Relaxed structures: amorphous Zr38Nb33Hf29 oxide

A learned potential made each cell by melting and quenching, and DFT then relaxed it at 0 K.

A cell of the glass, with its volume free (Hf9Nb10O67Zr12), relaxed in r2SCAN+rVV10:
98
Lattice="10.717 0 0 0 10.717 0 0 0 10.717" pbc="T T T"
O 2.955 1.949 0.026
O 5.701 10.703 0.305
Zr 3.131 4.002 0.439
O 1.733 5.829 0.466
O 8.946 3.903 0.734
O 2.718 10.341 0.697
Hf 8.229 5.903 0.818
O 4.985 2.729 0.936
Zr 3.433 7.2 0.904
O 8.674 1.462 1.027
Hf 7.104 2.772 0.995
Nb 10.406 2.667 1.147
Nb 4.218 0.889 1.16
O 9.962 8.562 1.346
Zr 6.549 8.852 1.392
O 1.194 3.775 1.601
O 6.744 4.704 1.643
Hf 0.913 9.715 1.708
O 0.164 0.939 1.92
O 5.057 7.379 1.979
O 1.808 7.802 2.033
O 3.344 5.341 2.285
O 9.862 6.069 2.266
O 7.601 7.188 2.343
O 4.982 9.921 2.515
Zr 1.098 5.822 2.597
O 7.859 9.659 2.704
O 6.962 1.774 2.781
Zr 8.888 0.667 2.908
O 3.683 1.339 2.885
Hf 5.296 5.372 2.887
O 9.789 2.852 3.176
Zr 9.206 7.962 3.299
O 2.047 10.241 3.365
O 10.34 9.738 3.574
O 5.164 3.689 3.874
Nb 3.926 10.452 3.991
O 0.737 4.79 4.308
O 0.509 7.345 4.349
O 3.418 8.418 4.321
O 5.545 6.288 4.635
Hf 6.345 2.382 4.657
O 7.842 3.864 4.691
Nb 9.655 3.831 4.814
O 8.272 1.046 4.872
Hf 1.218 9.28 4.969
O 5.014 0.805 5.152
O 8.447 8.27 5.234
Nb 4.367 7.361 5.53
O 2.979 5.782 5.728
O 5.721 8.763 5.731
O 2.774 10.442 5.709
O 9.675 5.574 5.816
O 10.199 2.448 6.023
Nb 0.918 6.135 5.973
O 10.653 10.232 6.246
Nb 9.247 0.652 6.494
O 3.709 2.871 6.459
O 1.848 7.977 6.47
O 6.525 2.504 6.734
Nb 7.35 8.465 6.74
O 1.195 4.358 6.882
Zr 3.607 1.009 7.034
O 7.703 10.423 7.204
O 7.034 6.623 7.295
Hf 3.248 4.498 7.365
O 4.394 7.331 7.447
O 8.5 3.984 7.539
O 0.111 6.604 7.665
O 1.768 1.728 7.961
Zr 0.151 2.935 8.075
O 5.198 4.664 8.118
Zr 8.89 5.976 8.084
O 8.867 8.188 8.122
O 9.491 1.369 8.188
Nb 6.818 3.529 8.221
O 5.023 0.812 8.377
O 2.51 6.214 8.374
Hf 2.745 8.269 8.378
O 2.721 10.229 8.45
O 6.206 8.801 8.499
O 10.342 4.587 9.129
Zr 5.683 6.681 9.129
Zr 6.63 10.644 9.101
O 2.235 4.07 9.308
Nb 0.988 5.895 9.434
O 7.367 5.216 9.497
O 1.186 7.909 9.639
O 6.985 2.288 9.654
Hf 1.736 0.678 9.761
O 4.11 8.037 9.937
Zr 9.652 8.739 10.002
O 0.317 2.207 10.132
O 9.629 6.639 10.112
O 0.292 10.199 10.381
O 7.941 9.674 10.483
O 4.381 5.532 10.578
O 6.861 7.305 10.695

A cell of the glass, with its volume free (Hf9Nb10O67Zr12), relaxed in r2SCAN+rVV10:
98
Lattice="10.6805 0 0 0 10.6805 0 0 0 10.6805" pbc="T T T"
O 3.295 1.362 0.13
Hf 6.325 3.241 0.073
Nb 3.738 5.689 0.295
O 0.739 4.429 0.473
O 7.949 2.106 0.568
Zr 2.074 2.792 0.931
O 7.405 7.837 0.853
O 9.49 10.524 0.866
O 1.837 10.172 0.989
O 0.258 1.893 1.179
O 9.859 7.809 1.344
O 5.15 5.935 1.424
O 2.508 6.764 1.413
Zr 1.173 8.352 1.506
Nb 3.995 10.626 1.463
O 5.123 8.814 1.777
O 5.557 0.8 1.903
O 3.019 4.359 1.923
O 5.907 3.415 2.057
O 7.891 5.248 2.282
Nb 8.163 7.118 2.512
Zr 10.068 0.721 2.723
O 2.917 1.286 2.728
O 9.033 2.518 2.883
O 0.457 4.569 2.918
O 3.174 9.483 2.932
Zr 7.046 1.905 2.987
Nb 2.001 5.489 3.221
O 8.221 0.233 3.281
Zr 5.759 5.014 3.303
O 0.587 9.7 3.346
O 6.448 7.015 3.447
O 1.204 7.236 3.53
O 8.601 8.626 3.64
Zr 9.24 4.341 3.705
Zr 4.641 8.198 3.758
O 3.929 6.216 4.012
O 9.42 6.387 3.959
Nb 2.197 0.177 4.105
O 0.709 1.5 4.152
O 7.233 3.762 4.387
Hf 10.331 8.119 4.658
O 6.498 1.2 4.782
O 4.791 3.885 4.763
O 2.094 4.486 4.844
O 5.812 9.272 4.825
Hf 7.647 9.926 5.016
O 3.188 9.368 5.316
O 9.931 3.71 5.446
O 9.944 9.954 5.589
O 2.625 1.076 5.701
Zr 1.261 2.84 5.935
Hf 6.028 2.774 5.974
Hf 3.773 5.14 6.117
O 8.184 8.035 6.084
O 5.361 6.326 6.501
O 10.639 7.377 6.504
O 2.518 6.512 6.767
O 7.983 10.604 6.861
O 5.061 1.319 7.034
O 10.408 1.71 6.961
O 2.916 3.376 6.978
Nb 3.86 10.188 6.963
O 8.17 5.38 7.243
O 7.539 2.499 7.279
Hf 9.198 3.598 7.338
O 5.161 4.02 7.541
O 0.557 4.089 7.493
Nb 8.874 7.209 7.55
Nb 10.003 10.626 7.463
O 0.934 9.657 7.596
O 5.501 9.64 7.68
Zr 1.455 7.547 8.001
O 3.108 8.89 8.145
O 2.981 0.732 8.232
Zr 6.182 5.802 8.238
Hf 6.694 0.492 8.324
Zr 3.842 2.561 8.636
O 9.441 8.866 8.571
O 10.399 6.283 8.793
O 7.39 7.385 8.824
O 8.685 0.694 9.01
O 0.361 0.65 9.428
O 9.707 3.319 9.359
Nb 0.796 4.734 9.358
O 2.325 5.891 9.397
O 5.693 1.856 9.478
O 2.009 3.091 9.543
Hf 2.065 10.199 9.621
O 7.026 4.631 9.684
O 4.826 6.749 9.664
O 6.949 9.843 9.969
O 1.198 8.365 10.071
O 4.299 3.957 10.323
Nb 9.635 1.694 10.352
O 4.102 9.708 10.393
Hf 5.674 8.411 10.54
Zr 8.813 8.993 10.495

A cell of the glass, with its volume free (Hf9Nb10O67Zr12), relaxed in r2SCAN+rVV10:
98
Lattice="10.8108 0 0 0 10.8108 0 0 0 10.8108" pbc="T T T"
Zr 5.021 6.196 0.192
O 6.114 0.427 0.417
O 3.056 7.2 0.378
O 9.853 7.361 0.367
O 7.422 2.518 0.555
O 7.103 6.316 0.587
Nb 7.642 4.404 0.788
O 1.159 5.521 0.924
O 8.306 9.572 1.03
O 2.016 1.695 1.138
Nb 3.474 0.657 1.413
O 5.767 4.524 1.516
Nb 10.773 1.413 1.773
Nb 9.817 8.508 1.754
O 0.221 10.386 1.853
Nb 2.255 6.571 2.028
O 5.022 7.16 1.959
Hf 7.014 1.249 2.117
O 4.749 1.959 2.058
O 0.914 8.051 2.082
O 8.484 4.757 2.414
O 9.014 1.257 2.467
O 3.158 4.905 2.722
Zr 6.784 6.689 2.732
O 2.85 10.506 2.85
O 9.007 7.202 2.9
O 6.097 10.545 3.021
O 0.509 2.524 3.236
Zr 4.914 3.691 3.254
O 0.766 5.561 3.349
O 6.723 2.622 3.534
O 2.602 7.634 3.749
Zr 1.343 9.43 3.741
O 10.034 9.205 3.844
O 5.635 5.559 3.92
O 6.936 8.359 3.945
Hf 9.705 5.193 4.138
Nb 2 4.385 4.358
O 3.247 2.87 4.549
O 8.966 3.347 4.656
Nb 5.891 9.904 4.747
O 7.935 6.153 4.839
O 0.744 0.32 4.908
Zr 8.785 8.184 4.993
O 4.215 9.326 5.001
Hf 10.519 2.09 5.148
O 5.725 0.918 5.389
O 5.458 3.677 5.411
O 0.407 4.09 5.358
O 2.938 5.548 5.36
O 10.269 6.742 5.46
Zr 7.307 2.46 5.557
Hf 3.259 7.598 5.704
O 1.595 8.918 5.823
Zr 6.289 5.55 5.88
O 8.783 1.078 6.006
O 7.269 9.433 6.175
Hf 4.314 2.236 6.336
O 5.163 7.184 6.29
O 7.609 4.147 6.65
O 9.83 8.979 6.799
O 3.178 0.675 6.927
O 0.674 1.978 6.899
Hf 1.26 10.748 6.913
Zr 0.226 7.368 7.254
O 2.245 6.954 7.362
O 6.061 2.19 7.502
Zr 8.578 10.477 7.599
O 3.524 3.562 7.667
O 7.123 6.402 7.715
O 4.113 8.954 7.918
Zr 5.936 8.034 8.149
O 9.946 5.915 8.155
O 10.436 0.26 8.288
O 9.36 3.045 8.33
Hf 8.223 4.813 8.41
O 1.909 9.676 8.533
O 7.802 8.938 8.761
O 5.705 10.66 8.835
Hf 3.675 0.035 8.9
Nb 0.013 2.108 8.928
O 4.592 6.704 9.039
O 1.954 1.535 9.166
Zr 2.805 7.868 9.159
O 8.006 0.635 9.339
O 1.04 3.925 9.35
O 0.83 7.402 9.316
Nb 2.936 3.328 9.394
Hf 6.376 1.922 9.508
O 6.717 4.068 9.576
O 4.327 1.914 9.823
Zr 0.029 5.771 10.155
O 5.87 8.4 10.339
O 9.096 4.762 10.39
Nb 7.063 9.811 10.379
O 3.683 4.577 10.495
O 10.371 1.943 10.803
O 3.444 10.197 10.795

A cell of the glass, with its volume free (Hf9Nb10O67Zr12), relaxed in r2SCAN+rVV10:
98
Lattice="10.6958 0 0 0 10.6958 0 0 0 10.6958" pbc="T T T"
Hf 7.676 3.453 0.096
O 9.599 4.391 0.183
O 1.834 0.157 0.429
Nb 4.194 2.973 0.403
Zr 6.448 8.946 0.434
O 7.222 5.448 0.588
O 4.479 9.812 0.644
O 10.089 10.026 0.556
Hf 1.107 8.753 0.924
O 3.993 4.947 1.001
O 8.192 8.1 1.12
O 5.734 2.284 1.2
O 0.982 5.218 1.282
O 7.234 10.582 1.316
O 0.288 2.03 1.508
O 2.708 7.519 1.455
O 5.77 7.336 1.604
O 2.91 2.677 1.654
O 8.104 3.373 2.057
Zr 10.221 3.834 2.174
Hf 7.625 6.56 2.264
Zr 9.008 9.66 2.31
Zr 2.035 1.024 2.529
Hf 2.609 5.73 2.479
O 10.572 8.337 2.515
O 1.993 9.629 2.623
Zr 3.928 8.835 2.727
O 4.02 0.503 2.776
Zr 6.014 0.851 2.759
O 9.293 5.55 3.204
O 6.435 5.267 3.409
O 5.785 9.474 3.404
O 10.54 10.691 3.445
O 1.082 4.423 3.577
O 4.024 6.928 3.59
O 8.124 8.169 3.687
O 7.908 0.118 3.775
O 3.748 4.5 3.785
O 9.561 2.795 3.947
O 1.483 6.901 3.891
O 6.227 2.312 4.078
Zr 7.649 3.715 4.228
O 1.916 1.874 4.339
Zr 0.995 8.988 4.468
O 3.154 9.29 4.642
Nb 10.691 5.965 4.718
Nb 5.088 5.762 4.756
Nb 7.026 9.099 4.907
Zr 9.597 1.021 4.951
Hf 2.376 3.657 5.015
O 6.029 7.404 4.999
O 10.243 7.632 5.273
O 9.126 4.874 5.716
O 5.558 10.445 5.846
O 6.441 4.713 5.852
O 0.466 10.654 5.869
O 7.905 2.405 5.952
O 1.187 5.101 6.014
O 8.33 10.41 6.064
O 3.945 4.895 6.27
O 1.783 8.494 6.565
Zr 3.637 9.438 6.569
Nb 6.521 1.23 6.667
O 10.2 2.244 6.697
O 7.188 8.495 6.844
O 2.229 2.911 6.98
O 4.445 7.646 7.022
O 5.251 2.428 7.226
Nb 9.181 3.774 7.229
Hf 1.119 1.222 7.423
Hf 5.699 4.346 7.742
O 2.691 0.072 7.817
Hf 2.437 4.807 7.849
O 9.614 8.017 7.944
Zr 8.644 9.709 8.008
O 7.247 0.7 8.217
Nb 5.918 7.88 8.157
Zr 0.801 8.276 8.294
O 7.689 3.7 8.378
O 10.313 4.567 8.399
O 1.378 6.363 8.449
O 6.509 6.136 8.502
O 4.805 9.743 8.512
O 10.518 10.471 8.611
O 4.157 5.202 8.806
O 0.848 2.003 9.245
O 7.292 8.924 9.321
O 2.227 8.913 9.692
O 1.926 4.285 9.761
Nb 3.492 10.374 9.792
O 3.791 1.602 9.863
O 5.776 3.828 9.939
O 5.09 7.716 9.923
Nb 0.446 5.401 10.109
O 8.896 1.828 10.358
O 0.229 7.302 10.423
Nb 10.588 1.084 10.515
Hf 5.354 5.869 10.566

A cell of the glass, with its volume free (Hf9Nb12O70Zr11), relaxed in r2SCAN+rVV10:
102
Lattice="11.0194 0 0 0 11.0194 0 0 0 11.0194" pbc="T T T"
O 3.309 2.269 0.031
O 6.445 3.08 0.078
Hf 4.096 9.371 0.108
O 0.314 5.108 0.24
O 6.45 5.857 0.16
Hf 8.274 7.007 0.213
O 6.984 0.563 0.286
Nb 4.951 1.625 0.276
O 3.601 7.443 0.699
O 5.823 8.682 0.727
O 8.831 3.213 0.822
O 8.845 8.982 0.787
Zr 1.932 6.397 1.2
O 0.653 8.064 1.24
Zr 7.223 9.967 1.495
O 0.33 10.611 1.464
O 4.935 0.008 1.569
O 2.723 9.797 1.575
Nb 10.392 4.308 1.731
O 9.233 5.919 1.713
Hf 5.278 6.812 1.783
O 8.798 0.434 2.033
Hf 7.063 3.49 2.006
O 0.035 2.504 2.075
O 5.196 2.486 2.053
O 7.315 7.486 2.23
O 3.502 5.516 2.273
Nb 10.402 0.833 2.657
O 0.856 5.034 2.698
Nb 1.436 9.248 2.706
O 6.344 5.178 2.77
Hf 5.477 0.919 3.329
O 8.917 4.114 3.266
O 1.936 7.425 3.286
O 4.721 8.099 3.254
O 7.125 2.17 3.526
O 6.757 10.293 3.466
Hf 8.067 6.117 3.588
O 0.138 10.397 3.845
Hf 2.536 5.244 4.065
O 2.508 9.734 4.291
O 9.859 1.458 4.459
O 9.577 7.19 4.465
O 4.072 1.284 4.552
O 4.315 4.219 4.629
Nb 3.741 8.456 4.817
O 6.76 7.103 4.941
Hf 8.457 2.931 4.958
O 1.942 3.422 4.964
O 3.72 6.52 5.07
Zr 6.969 9.083 5.201
O 7.446 4.709 5.3
O 0.762 5.675 5.462
O 5.03 9.602 5.469
O 8.703 10.023 5.57
Zr 5.542 5.413 5.771
Zr 10.414 10.813 5.752
Hf 3.737 2.693 5.861
Nb 10.672 7.083 5.963
O 0.384 8.874 6.025
O 7.327 1.803 6.153
O 9.726 3.772 6.31
Zr 0.791 3.69 6.604
O 0.05 1.581 6.847
O 5.309 3.68 6.904
O 2.862 8.267 6.951
O 4.572 1.167 7.189
O 2.513 5.169 7.21
O 9.416 6.561 7.202
O 4.841 6.71 7.248
O 6.79 8.925 7.221
O 2.399 2.668 7.444
Nb 6.248 1.873 7.683
O 2.328 10.879 7.719
Nb 1.452 9.299 7.824
O 10.65 10.314 7.852
Zr 8.793 4.694 7.993
O 0.9 7.192 8.004
O 6.899 5.781 8.23
Nb 3.041 6.526 8.211
O 11.015 4.696 8.287
Nb 6.117 7.768 8.439
Nb 10.798 1.107 8.734
O 7.364 3.328 8.703
O 7.225 0.772 8.759
Zr 3.171 1.442 8.903
O 9.675 2.584 8.965
O 4.985 2.519 9.289
O 4.515 8.361 9.298
O 4.173 5.455 9.382
Nb 0.054 6.136 9.511
Zr 5.87 4.567 9.616
O 1.261 1.481 9.683
O 7.405 7.989 9.71
O 1.364 9.324 9.728
O 9.108 5.465 9.858
O 1.932 6.383 10.025
O 4.262 0.074 10.056
O 10.104 7.66 10.112
O 9.738 0.275 10.196
Zr 8.185 1.878 10.282
Zr 10.662 9.478 10.927

A cell of the glass, with its volume free (Hf9Nb10O67Zr12), relaxed in r2SCAN+rVV10:
98
Lattice="10.8631 0 0 0 10.8631 0 0 0 10.8631" pbc="T T T"
O 6.831 9.316 0.33
O 0.472 8.158 0.43
Hf 4.995 8.267 0.538
O 6.275 1.014 0.578
Nb 3.311 3.215 0.641
O 7.505 5.103 0.605
Nb 9.481 5.403 0.637
Hf 0.697 10.172 0.668
Hf 7.201 3.089 0.761
O 2.974 4.994 0.802
Nb 10.481 2.426 0.878
Zr 1.998 6.781 0.965
O 5.116 3.097 1.293
O 8.677 1.645 1.366
O 9.642 10.016 1.378
Nb 7.91 10.502 1.487
O 3.031 1.755 1.855
O 0.413 1.195 2.031
O 10.629 4.057 1.954
O 9.18 6.521 2.059
O 3.835 7.398 2.063
O 4.932 9.718 2.143
O 1.826 9.938 2.254
Zr 5.021 1.202 2.426
O 7.246 3.506 2.833
O 1.405 6.523 2.834
O 7.626 8.909 2.787
O 6.86 0.425 3.073
Hf 3.34 8.997 3.186
Zr 1.852 1.066 3.569
O 3.758 0.211 3.732
O 1.909 3.233 3.763
Zr 0.756 4.961 3.807
Zr 8.647 7.31 3.846
O 10.028 8.779 3.826
O 5.014 2.489 4.033
Zr 6.282 9.589 4.258
O 9.868 5.648 4.403
Nb 6.683 3.45 4.581
O 0.001 0.66 4.714
O 1.934 9.953 4.733
O 4.427 8.788 4.84
O 6.794 7.614 4.855
O 5.01 4.725 4.983
Nb 0.116 9.484 5.188
O 7.986 2.125 5.314
Zr 3.331 3.518 5.342
O 7.47 5.032 5.377
O 2.617 1.572 5.526
O 1.97 5.211 5.525
O 0.99 7.798 5.608
O 7.734 10.051 5.627
O 5.402 0.097 5.763
O 10.426 3.716 5.939
O 9.113 7.29 5.988
Zr 3.473 10.589 6.027
Zr 5.795 6.265 6.12
Zr 10.043 1.801 6.168
O 5.863 2.726 6.544
Nb 9.542 5.379 6.504
Hf 6.922 0.93 6.734
O 3.878 6.589 6.656
Nb 2.079 6.896 6.844
O 10.093 9.935 6.76
Hf 8.083 8.621 7.095
O 2.805 8.875 7.062
O 3.379 3.43 7.391
O 8.743 1.211 7.636
O 0.059 6.161 7.582
O 6.847 7.185 7.69
O 0.417 1.362 7.779
O 8.45 4.881 7.831
O 5.625 4.999 7.865
O 3.091 0.356 7.989
O 6.946 10.065 8.036
Nb 5.099 3.224 8.242
O 5.894 1.373 8.595
O 1.899 7.269 8.736
O 9.218 8.721 8.742
Hf 9.844 10.769 8.781
Zr 2.77 9.346 9.056
Hf 1.896 1.56 9.17
O 0.652 9.535 9.251
Zr 6.994 5.678 9.41
Hf 10.745 7.452 9.409
O 3.728 2.63 9.738
O 4.809 9.627 9.747
Nb 6.385 10.727 9.742
O 6.349 3.643 9.774
O 8.962 6.459 9.931
O 8.279 0.087 10.125
O 10.767 0.946 10.299
O 2.34 0.098 10.44
O 5.674 6.767 10.358
O 9.199 3.529 10.704
O 0.385 5.803 10.722
O 1.402 2.864 10.793
O 3.054 8.24 10.778
